Relaxed structures from a DFT study of a Si dangling bond (backed by three Si) near the interface of SiO2 on Si(001)

They can include metastable forms and reference structures, such as a clean host or a free molecule. Learned potentials proposed many of the starting structures, and made any amorphous part.

A reaction's end (H7O86Si166, charge +1), relaxed in r2SCAN:
259
Lattice="12.1738 0 0 0 12.1738 0 -0.3008 0.1299 29.8115" pbc="T T T"
O 0.987 8.266 0.01
O 6.037 6.099 0.107
Si 9.383 11.234 0.116
O 3.831 1.287 0.234
H 2.075 3.469 0.242
H 2.804 3.525 0.368
Si 2.484 8.911 0.387
Si 2.273 0.845 0.532
O 10.431 10.054 0.472
Si 4.534 5.604 0.591
Si 11.736 7.642 0.608
Si 7.134 10.559 0.629
Si 5.296 1.884 0.695
Si 7.512 6.646 0.679
Si 9.435 3.239 0.93
O 9.921 0.265 1.053
Si 11.802 3.761 1.123
Si 2.331 10.927 1.675
Si 3.548 7.337 1.829
Si 6.121 0.057 1.931
Si 7.219 8.597 1.948
Si 10.917 9.401 1.92
Si 4.806 3.737 2.017
Si 12.125 5.849 2.033
Si 1.16 2.296 2.062
Si 8.391 4.975 2.059
Si 9.632 1.352 2.243
Si 4.177 11.541 3.147
Si 0.521 10.391 3.159
Si 1.8 6.64 3.279
Si 5.34 8.009 3.254
Si 9.051 9.092 3.34
Si 2.949 3.13 3.35
Si 6.607 4.277 3.406
Si 10.235 5.524 3.413
Si 7.779 0.664 3.462
Si 11.528 1.787 3.51
Si 3.562 1.196 4.58
Si 1.133 8.542 4.559
Si 4.757 9.798 4.642
Si 2.368 4.907 4.744
Si 5.986 6.173 4.651
Si 8.448 10.948 4.69
Si -0.043 12.074 4.736
Si 7.195 2.482 4.791
Si 10.863 3.683 4.755
Si 9.654 7.346 4.772
Si 1.781 0.606 6.024
Si 5.338 1.826 6.042
Si 11.528 7.961 6.032
Si 2.937 9.151 5.987
Si 6.596 10.361 6.027
Si 9.042 3.068 6.109
Si 0.528 4.304 6.075
Si 4.203 5.526 6.059
Si 7.799 6.722 6.067
Si 10.26 11.552 6.067
Si 9.665 1.224 7.417
Si 1.143 2.447 7.385
Si 4.775 3.67 7.397
Si 8.421 4.902 7.438
Si -0.072 6.133 7.413
Si 3.565 7.35 7.396
Si 7.206 8.549 7.419
Si 10.882 9.747 7.433
Si 2.354 10.959 7.392
Si 5.99 12.187 7.397
Si 7.821 0.633 8.754
Si 11.491 1.857 8.758
Si 2.955 3.075 8.755
Si 6.593 4.272 8.778
Si 10.268 5.52 8.766
Si 1.753 6.726 8.767
Si 5.389 7.934 8.781
Si 9.04 9.139 8.785
Si 0.529 10.39 8.772
Si 4.169 11.573 8.759
Si -0.078 0.051 10.13
Si 3.56 1.244 10.107
Si 7.231 2.457 10.129
Si 10.896 3.692 10.122
Si 2.37 4.897 10.127
Si 1.121 8.548 10.111
Si 4.782 9.764 10.127
Si 8.432 10.991 10.116
Si 5.982 6.092 10.151
Si 9.635 7.303 10.151
Si 1.742 0.661 11.495
Si 5.388 1.846 11.46
Si 9.059 3.104 11.479
Si 0.565 4.277 11.487
Si 4.165 5.496 11.537
Si 7.812 6.679 11.524
Si 11.476 7.926 11.474
Si 2.945 9.138 11.457
Si 6.605 10.396 11.475
Si 10.255 11.626 11.469
Si 9.676 1.299 12.834
Si -0.035 6.102 12.825
Si 7.182 8.549 12.802
Si 10.828 9.768 12.782
Si 2.33 10.963 12.782
Si 5.992 12.225 12.841
Si 1.184 2.484 12.905
Si 4.805 3.639 12.863
Si 8.443 4.865 12.933
Si 3.528 7.349 12.87
Si 8.985 9.201 14.132
Si 0.495 10.329 14.104
Si 4.137 11.557 14.146
Si 7.824 0.752 14.172
Si 11.492 1.906 14.223
Si 10.354 5.511 14.201
Si 5.369 7.981 14.182
Si 3.048 3.015 14.299
Si 6.576 4.226 14.294
Si 1.732 6.7 14.267
Si 9.718 7.404 15.445
Si 8.364 11.071 15.446
Si -0.104 12.159 15.431
Si 5.974 6.165 15.504
Si 3.589 1.107 15.642
Si 2.505 4.894 15.615
Si 1.045 8.552 15.573
Si 4.771 9.789 15.565
Si 10.923 3.713 15.652
Si 7.149 2.394 15.764
Si 7.943 6.592 16.664
Si 10.273 11.449 16.734
Si 1.77 0.117 16.822
Si 2.824 9.367 16.832
Si 6.439 10.935 16.792
Si 8.89 3.555 16.905
Si 0.683 4.33 16.942
Si 11.242 8.472 16.899
Si 5.536 1.055 17.015
Si 4.303 5.579 17.031
O 8.291 5.066 17.143
O 10.725 9.967 17.265
O 2.316 10.835 17.336
O 0.396 5.798 17.591
H 4.793 4.356 17.737
H 10.027 0.164 17.9
O 7.848 7.631 17.917
O 1.259 0.787 18.215
O 1.041 3.373 18.218
O 3.062 8.437 18.172
O 6.893 10.171 18.185
O 9.235 3.104 18.442
O 11.334 7.853 18.406
Si 4.141 7.316 18.658
Si 11.711 6.353 18.842
Si 7.031 8.684 18.822
O 10.378 5.468 18.989
O 5.536 8.089 18.963
Si 1.587 2.111 19.066
Si 4.608 1.356 19.219
O 3.199 2.204 19.251
Si 9.676 4.154 19.609
O 4.323 12.031 19.814
O 3.711 6.734 20.132
O 5.627 2.14 20.207
O 0.432 6.343 20.166
O 7.84 8.819 20.21
O 8.405 4.65 20.445
O 0.798 1.993 20.474
O 10.769 3.426 20.512
H 2.121 11.028 20.592
O 6.068 5.728 20.789
O 10.6 0.88 21.149
O 8.013 1.491 21.088
H 2.403 7.986 21.113
O 8.719 11.16 21.121
Si 3.458 11.388 21.054
Si 11.543 2.207 21.202
Si 4.701 6.363 21.381
Si 6.561 2.041 21.524
Si 7.267 4.939 21.528
Si 8.121 9.713 21.528
Si 9.117 0.451 21.652
Si 0.535 6.942 21.659
O 4.196 10.076 21.65
O 1.72 8.029 21.791
O 11.313 7.651 22.044
O 6.728 3.533 22.131
O 3.366 0.322 22.235
O 5.07 7.698 22.205
O 3.98 5.242 22.288
O 6.716 9.841 22.304
O 9.19 9.047 22.521
O 5.879 1.08 22.65
O 0.754 5.661 22.623
Si 5.234 9.263 22.572
O 11.774 2.659 22.739
O 7.773 5.862 22.763
O 3.896 2.677 23.14
Si 4.351 1.134 23.215
O 9.964 4.586 23.203
Si 10.392 8.248 23.213
O 9.032 0.532 23.272
Si 3.866 4.226 23.541
Si 10.992 3.526 23.86
Si 8.952 5.669 23.854
O 9.741 7.054 24.108
Si 1.071 5.303 24.156
O 11.292 9.173 24.203
O 4.986 9.453 24.174
O 2.445 4.483 24.254
O 11.312 0.273 24.465
Si 9.851 0.948 24.59
O 5.055 4.519 24.613
O 4.263 0.487 24.709
O -0.099 4.339 24.747
O 10.081 2.538 24.759
O 1.155 6.679 24.991
O 1.713 12.032 24.982
O 4.829 7.068 25.088
O 8.379 5.125 25.26
Si 5.442 8.523 25.422
O 7.069 8.501 25.588
Si 0.231 12.191 25.611
Si 3.102 0.134 25.78
Si 4.946 5.625 25.788
Si 11.187 9.408 25.809
O 9.079 0.442 25.9
O 9.596 9.452 26.082
O -0.238 10.777 26.293
Si 1.119 7.403 26.429
O 2.262 8.551 26.462
O 0.322 1.349 26.582
O 3.634 5.255 26.633
O 11.867 8.159 26.607
Si 8.085 9.263 26.6
Si 7.726 5.064 26.724
O 6.251 5.721 26.731
O 2.921 1.425 26.763
O 7.465 10.743 26.832
O 3.319 11.033 26.752
O 4.821 8.982 26.853
O 7.444 3.538 27.17
Si 3.328 9.49 27.231
Si 8.29 12.087 27.18
Si 1.563 1.969 27.465
O 1.748 3.598 27.638
O 1.369 6.239 27.552
O 7.262 1.015 27.748
Si 2.493 5.067 27.738
O 8.704 5.844 27.766
O 8.198 8.456 28
Si 7.258 2.497 28.376
O 9.334 11.745 28.374
Si 8.755 7.137 28.768
O 3.02 9.357 28.824
O 1.266 1.268 28.908
O 3.282 5.355 29.13
O 5.872 2.584 29.228
H 6.048 10.468 29.198
O 8.532 2.778 29.343
O 10.297 7.378 29.292

A reaction's end (H7O86Si166, charge +1), relaxed in HSE06:
259
Lattice="12.1738 0 0 0 12.1738 0 -0.3008 0.1299 29.8115" pbc="T T T"
O 5.97 6.086 0.125
Si 9.382 11.254 0.116
O 3.832 1.358 0.23
Si 2.474 8.954 0.397
Si 2.291 0.878 0.534
O 10.443 10.105 0.513
Si 4.482 5.555 0.637
Si 11.725 7.723 0.589
Si 7.137 10.571 0.64
Si 5.306 1.907 0.704
Si 11.878 3.731 0.714
Si 7.455 6.641 0.672
O 9.885 0.329 1.001
Si 9.479 3.288 0.974
H 0.572 4.739 1.646
Si 2.34 10.963 1.696
Si 3.525 7.351 1.824
Si 6.124 0.072 1.937
Si 7.206 8.6 1.946
Si 1.144 2.338 1.987
Si 10.914 9.441 1.957
Si 4.823 3.733 2.059
Si 8.386 5.009 2.071
Si 12.059 6.09 2.147
Si 9.657 1.368 2.243
Si 0.529 10.426 3.182
Si 4.183 11.561 3.158
Si 2.929 3.151 3.321
Si 1.815 6.721 3.34
Si 5.327 8.019 3.252
Si 9.039 9.089 3.349
Si 6.623 4.284 3.431
Si 7.8 0.675 3.457
Si 11.575 1.764 3.472
Si 10.205 5.529 3.452
Si 3.547 1.223 4.569
Si 1.135 8.603 4.605
Si 4.757 9.811 4.645
Si 10.887 3.659 4.723
Si 2.36 4.921 4.736
Si 5.986 6.188 4.652
Si 8.446 10.955 4.692
Si 7.206 2.48 4.798
Si 9.652 7.357 4.795
Si -0.046 12.101 4.75
Si 1.785 0.616 6.029
Si 5.331 1.838 6.029
Si 11.526 7.98 6.049
Si 2.949 9.18 6.012
Si 6.595 10.369 6.028
Si 9.059 3.071 6.093
Si 0.525 4.312 6.066
Si 4.201 5.535 6.051
Si 7.792 6.738 6.075
Si 10.259 11.554 6.067
Si 9.668 1.23 7.41
Si 1.144 2.457 7.379
Si 4.775 3.679 7.387
Si 8.428 4.906 7.422
Si -0.073 6.14 7.408
Si 3.566 7.358 7.393
Si 7.202 8.563 7.424
Si 10.875 9.761 7.442
Si 2.361 10.984 7.405
Si 5.984 12.2 7.387
Si 7.819 0.642 8.74
Si 11.493 1.862 8.75
Si 2.957 3.083 8.746
Si 6.597 4.274 8.762
Si 10.267 5.525 8.757
Si 1.753 6.73 8.759
Si 5.387 7.94 8.779
Si 9.037 9.146 8.786
Si 0.53 10.401 8.77
Si 4.176 11.584 8.763
Si -0.079 0.06 10.123
Si 3.561 1.254 10.1
Si 7.23 2.462 10.116
Si 10.895 3.696 10.11
Si 2.371 4.901 10.116
Si 5.985 6.094 10.137
Si 9.633 7.306 10.141
Si 1.12 8.553 10.098
Si 4.782 9.77 10.121
Si 8.43 11.002 10.105
Si 5.39 1.852 11.449
Si 2.945 9.14 11.443
Si 1.742 0.667 11.483
Si 9.058 3.106 11.465
Si 0.565 4.278 11.472
Si 4.167 5.496 11.521
Si 7.812 6.677 11.51
Si 11.475 7.929 11.457
Si 6.606 10.401 11.463
Si 10.254 11.632 11.456
Si 9.675 1.302 12.819
Si 4.803 3.642 12.85
Si -0.037 6.104 12.805
Si 3.528 7.349 12.849
Si 7.184 8.551 12.781
Si 10.827 9.77 12.762
Si 2.327 10.964 12.763
Si 5.993 12.228 12.825
Si 1.183 2.487 12.891
Si 8.44 4.863 12.918
Si 8.985 9.203 14.108
Si 0.496 10.325 14.081
Si 4.136 11.557 14.119
Si 7.824 0.754 14.157
Si 11.491 1.904 14.206
Si 10.352 5.511 14.178
Si 1.733 6.697 14.242
Si 5.37 7.981 14.155
Si 3.046 3.015 14.284
Si 6.573 4.225 14.278
Si 9.716 7.405 15.416
Si 8.367 11.069 15.425
Si -0.104 12.152 15.408
Si 5.972 6.167 15.479
Si 1.049 8.546 15.547
Si 4.769 9.788 15.53
Si 3.586 1.1 15.616
Si 10.92 3.714 15.629
Si 2.5 4.896 15.595
Si 7.141 2.392 15.746
Si 7.94 6.597 16.635
Si 10.279 11.434 16.711
Si 1.773 0.1 16.793
Si 2.832 9.354 16.804
Si 6.435 10.93 16.757
Si 8.883 3.56 16.877
Si 0.681 4.32 16.92
Si 11.247 8.458 16.869
Si 5.529 1.041 16.991
Si 4.304 5.573 17.004
O 8.29 5.071 17.104
O 10.734 9.953 17.231
O 2.324 10.82 17.301
O 0.397 5.771 17.597
H 4.792 4.344 17.697
H 10.035 0.141 17.883
O 7.847 7.635 17.887
O 3.079 8.419 18.138
O 6.875 10.159 18.148
O 1.263 0.761 18.188
O 1.05 3.339 18.169
O 9.218 3.112 18.414
O 11.337 7.836 18.373
Si 4.149 7.3 18.64
Si 11.703 6.342 18.83
Si 7.028 8.681 18.795
O 5.543 8.069 18.945
Si 1.584 2.087 19.033
O 10.369 5.463 18.979
Si 4.598 1.329 19.202
O 3.194 2.18 19.228
Si 9.665 4.147 19.587
O 4.308 12.014 19.811
O 3.723 6.719 20.119
O 5.624 2.109 20.183
O 0.405 6.336 20.165
O 7.832 8.831 20.183
O 0.78 1.975 20.434
O 8.403 4.64 20.436
O 10.754 3.403 20.478
H 2.12 11.001 20.613
O 6.077 5.732 20.793
O 10.587 0.868 21.138
O 7.998 1.464 21.088
H 2.404 7.964 21.07
O 8.714 11.146 21.133
Si 3.454 11.387 21.065
Si 11.533 2.191 21.17
Si 4.705 6.356 21.377
Si 6.547 2.022 21.506
Si 7.266 4.92 21.519
Si 8.117 9.697 21.517
Si 0.537 6.955 21.644
Si 9.11 0.438 21.653
O 1.709 8.056 21.727
O 4.207 10.101 21.692
O 11.322 7.657 22.05
O 6.715 3.514 22.099
O 3.348 0.347 22.218
O 5.046 7.695 22.201
O 4.006 5.233 22.299
O 6.72 9.804 22.307
O 9.19 9.024 22.497
O 5.857 1.082 22.641
O 0.792 5.694 22.624
Si 5.234 9.251 22.585
O 11.774 2.65 22.702
O 7.77 5.817 22.771
Si 4.335 1.139 23.211
O 3.891 2.684 23.173
O 9.973 4.571 23.198
Si 10.383 8.234 23.208
O 9.036 0.532 23.271
Si 3.877 4.234 23.562
Si 11.009 3.512 23.834
Si 8.956 5.644 23.852
O 9.729 7.036 24.088
Si 1.083 5.314 24.153
O 11.267 9.147 24.22
O 4.993 9.415 24.188
O 2.464 4.516 24.275
O 11.3 0.242 24.475
Si 9.853 0.942 24.589
O 4.245 0.466 24.691
O 10.111 2.526 24.744
O -0.079 4.326 24.71
O 5.042 4.519 24.658
O 1.148 6.666 25.019
O 1.698 12.004 24.972
O 4.806 7.051 25.163
O 8.406 5.11 25.268
Si 5.435 8.507 25.454
O 7.059 8.5 25.622
Si 0.222 12.153 25.613
Si 11.18 9.371 25.826
Si 3.088 12.283 25.762
O 9.071 0.463 25.9
Si 4.947 5.603 25.85
O 9.594 9.416 26.115
O -0.241 10.741 26.294
Si 1.125 7.371 26.462
O 2.264 8.518 26.512
O 0.316 1.301 26.591
O 11.873 8.131 26.626
Si 8.076 9.269 26.622
O 2.913 1.394 26.747
Si 7.757 5.062 26.732
O 6.282 5.708 26.743
O 3.301 11.012 26.733
O 3.688 5.214 26.769
O 7.474 10.759 26.828
O 4.816 8.991 26.876
O 7.487 3.541 27.193
Si 3.322 9.486 27.248
Si 8.305 12.096 27.187
Si 1.561 1.923 27.462
O 1.739 3.544 27.642
O 1.392 6.199 27.575
O 7.313 1.032 27.799
Si 2.482 5 27.802
O 8.722 5.87 27.764
O 8.168 8.474 28.029
Si 7.296 2.519 28.413
O 9.349 11.716 28.366
Si 8.727 7.15 28.778
O 3.021 9.393 28.843
O 1.275 1.221 28.903
H -0.149 4.386 29.215
H 6.05 10.481 29.211
O 5.905 2.599 29.253
O 3.152 5.172 29.274
O 10.262 7.414 29.322
O 8.55 2.845 29.387
O 0.672 8.466 29.808

A reaction's end (H7O86Si166, charge +1), relaxed in HSE06:
259
Lattice="12.1738 0 0 0 12.1738 0 -0.3008 0.1299 29.8115" pbc="T T T"
O 0.972 8.285 0.034
O 5.972 6.08 0.12
Si 9.386 11.245 0.12
O 3.839 1.349 0.222
Si 2.468 8.927 0.407
Si 2.304 0.856 0.526
O 10.444 10.086 0.496
Si 4.484 5.554 0.639
Si 11.719 7.664 0.629
Si 7.141 10.565 0.64
Si 5.311 1.902 0.703
Si 7.454 6.635 0.672
Si 9.45 3.264 0.948
O 9.903 0.3 1.03
Si 11.828 3.81 1.158
Si 2.344 10.95 1.695
Si 3.534 7.34 1.834
Si 6.127 0.068 1.934
Si 7.208 8.596 1.946
Si 10.918 9.424 1.939
Si 1.242 2.374 1.992
Si 4.841 3.731 2.058
Si 8.393 5.003 2.063
Si 12.119 5.898 2.072
Si 9.643 1.368 2.237
Si 0.528 10.418 3.167
Si 4.189 11.554 3.157
Si 1.802 6.67 3.301
Si 5.332 8.016 3.253
Si 9.043 9.099 3.339
Si 11.566 1.839 3.449
Si 2.979 3.157 3.363
Si 6.636 4.287 3.429
Si 10.224 5.564 3.425
Si 7.791 0.679 3.462
Si 3.572 1.212 4.581
Si 1.137 8.572 4.571
Si 4.763 9.807 4.645
Si 10.87 3.707 4.731
Si 2.376 4.931 4.75
Si 5.993 6.188 4.653
Si 8.45 10.96 4.684
Si -0.026 12.128 4.711
Si 7.212 2.489 4.801
Si 9.651 7.372 4.786
Si 1.792 0.625 6.021
Si 5.347 1.839 6.039
Si 11.532 7.983 6.033
Si 2.943 9.169 5.992
Si 6.603 10.372 6.025
Si 10.272 11.581 6.04
Si 9.062 3.078 6.101
Si 0.531 4.319 6.064
Si 4.213 5.54 6.06
Si 7.799 6.741 6.072
Si 9.674 1.236 7.408
Si 1.147 2.463 7.376
Si 4.783 3.682 7.392
Si 8.431 4.913 7.425
Si -0.069 6.148 7.403
Si 3.572 7.364 7.393
Si 7.208 8.566 7.42
Si 10.89 9.776 7.417
Si 2.359 10.978 7.388
Si 5.995 12.198 7.39
Si 7.828 0.643 8.741
Si 11.498 1.866 8.748
Si 2.961 3.086 8.745
Si 6.603 4.28 8.766
Si 10.274 5.53 8.754
Si 1.757 6.735 8.756
Si 5.393 7.947 8.777
Si 9.05 9.158 8.77
Si 0.534 10.406 8.763
Si 4.175 11.585 8.751
Si -0.074 0.063 10.119
Si 3.563 1.254 10.095
Si 7.236 2.465 10.115
Si 10.899 3.701 10.108
Si 2.374 4.906 10.113
Si 5.988 6.1 10.136
Si 9.64 7.316 10.132
Si 1.123 8.558 10.093
Si 4.784 9.776 10.117
Si 8.438 11.004 10.103
Si 5.393 1.853 11.444
Si 2.948 9.145 11.44
Si 1.747 0.669 11.48
Si 9.064 3.11 11.464
Si 0.569 4.282 11.47
Si 4.17 5.501 11.518
Si 7.818 6.686 11.504
Si 11.479 7.934 11.454
Si 6.61 10.405 11.458
Si 10.259 11.635 11.454
Si 5.997 0.058 12.822
Si 9.678 1.305 12.818
Si 4.805 3.644 12.845
Si -0.035 6.108 12.802
Si 3.53 7.353 12.846
Si 7.186 8.556 12.777
Si 10.831 9.774 12.76
Si 2.33 10.967 12.761
Si 1.187 2.49 12.889
Si 8.444 4.87 12.913
Si 8.987 9.207 14.105
Si 0.499 10.328 14.08
Si 4.139 11.561 14.118
Si 7.827 0.756 14.155
Si 11.495 1.907 14.203
Si 10.355 5.515 14.175
Si 1.735 6.7 14.24
Si 5.372 7.984 14.152
Si 3.05 3.018 14.282
Si 6.576 4.229 14.273
Si 9.717 7.409 15.414
Si 8.369 11.073 15.424
Si -0.102 12.155 15.406
Si 5.973 6.169 15.476
Si 1.051 8.548 15.546
Si 4.772 9.791 15.528
Si 3.589 1.103 15.616
Si 10.922 3.716 15.625
Si 2.501 4.899 15.593
Si 7.142 2.395 15.743
Si 7.941 6.6 16.632
Si 10.281 11.437 16.71
Si 1.774 0.102 16.792
Si 2.834 9.356 16.802
Si 6.437 10.932 16.757
Si 8.885 3.562 16.872
Si 0.681 4.321 16.919
Si 11.249 8.46 16.867
Si 5.53 1.043 16.993
Si 4.305 5.575 17.001
O 8.292 5.073 17.099
O 10.737 9.956 17.23
O 2.327 10.823 17.299
O 0.394 5.771 17.596
H 4.794 4.346 17.693
H 10.039 0.144 17.881
O 7.846 7.636 17.885
O 3.081 8.422 18.136
O 6.875 10.159 18.148
O 1.261 0.762 18.186
O 1.05 3.34 18.168
O 9.219 3.113 18.41
O 11.336 7.837 18.371
Si 4.149 7.301 18.64
Si 11.7 6.343 18.83
Si 7.028 8.681 18.794
O 5.543 8.069 18.945
Si 1.58 2.087 19.034
O 10.365 5.465 18.981
Si 4.596 1.327 19.207
O 3.191 2.178 19.231
Si 9.66 4.149 19.585
O 4.306 12.011 19.816
O 3.718 6.721 20.117
O 5.618 2.107 20.19
O 0.403 6.337 20.164
O 7.832 8.829 20.182
O 0.774 1.975 20.432
O 8.395 4.638 20.431
O 10.747 3.403 20.478
H 2.119 10.998 20.616
O 6.067 5.726 20.79
O 10.581 0.868 21.136
O 7.991 1.463 21.092
H 2.399 7.965 21.07
O 8.707 11.145 21.128
Si 3.453 11.382 21.069
Si 11.526 2.191 21.169
Si 4.697 6.353 21.376
Si 6.541 2.021 21.513
Si 7.26 4.92 21.515
Si 8.114 9.695 21.517
Si 0.531 6.957 21.643
Si 9.104 0.436 21.652
O 1.706 8.054 21.729
O 4.204 10.095 21.695
O 11.316 7.66 22.044
O 6.712 3.515 22.103
O 3.347 0.34 22.226
O 5.041 7.688 22.205
O 3.995 5.229 22.295
O 6.716 9.798 22.307
O 9.187 9.028 22.5
O 0.779 5.697 22.626
Si 5.231 9.244 22.589
O 5.854 1.082 22.65
O 11.765 2.65 22.701
O 7.764 5.823 22.762
Si 4.33 1.137 23.219
O 3.884 2.681 23.173
O 9.958 4.567 23.2
Si 10.379 8.234 23.207
O 9.031 0.523 23.27
Si 3.865 4.232 23.559
Si 10.997 3.508 23.834
Si 8.945 5.646 23.848
O 9.726 7.034 24.083
Si 1.072 5.311 24.153
O 11.267 9.141 24.22
O 4.993 9.409 24.192
O 2.45 4.51 24.269
O 11.296 0.239 24.476
Si 9.848 0.935 24.588
O 4.236 0.467 24.701
O 10.101 2.52 24.742
O -0.092 4.324 24.711
O 5.028 4.521 24.656
O 1.141 6.659 25.026
O 1.69 12.004 24.978
O 4.782 7.05 25.177
O 8.385 5.119 25.263
Si 5.424 8.503 25.463
O 7.047 8.486 25.638
Si 0.214 12.149 25.618
Si 3.077 0.113 25.771
Si 11.174 9.365 25.826
O 9.068 0.453 25.9
Si 4.925 5.598 25.855
O 9.585 9.408 26.107
O -0.251 10.736 26.296
Si 1.116 7.366 26.468
O 2.253 8.514 26.515
O 0.303 1.295 26.6
O 11.863 8.125 26.629
Si 8.073 9.259 26.628
O 2.897 1.403 26.75
Si 7.738 5.066 26.728
O 6.26 5.703 26.748
O 3.283 11.015 26.746
O 3.666 5.195 26.769
O 7.473 10.749 26.833
O 4.804 8.997 26.881
O 7.473 3.54 27.18
Si 8.297 12.091 27.186
Si 3.307 9.485 27.254
Si 1.543 1.918 27.475
O 1.377 6.192 27.582
O 1.715 3.539 27.683
H 11.165 4.119 27.695
O 7.29 1.026 27.775
Si 2.468 4.993 27.815
O 8.702 5.872 27.76
H 10.74 3.535 27.879
O 8.18 8.475 28.04
Si 7.287 2.511 28.393
O 9.338 11.733 28.374
Si 8.727 7.143 28.785
O 3.002 9.38 28.847
O 1.273 1.191 28.906
H 6.053 10.485 29.21
O 5.909 2.598 29.253
O 3.151 5.173 29.279
O 10.259 7.382 29.34
O 8.56 2.82 29.351
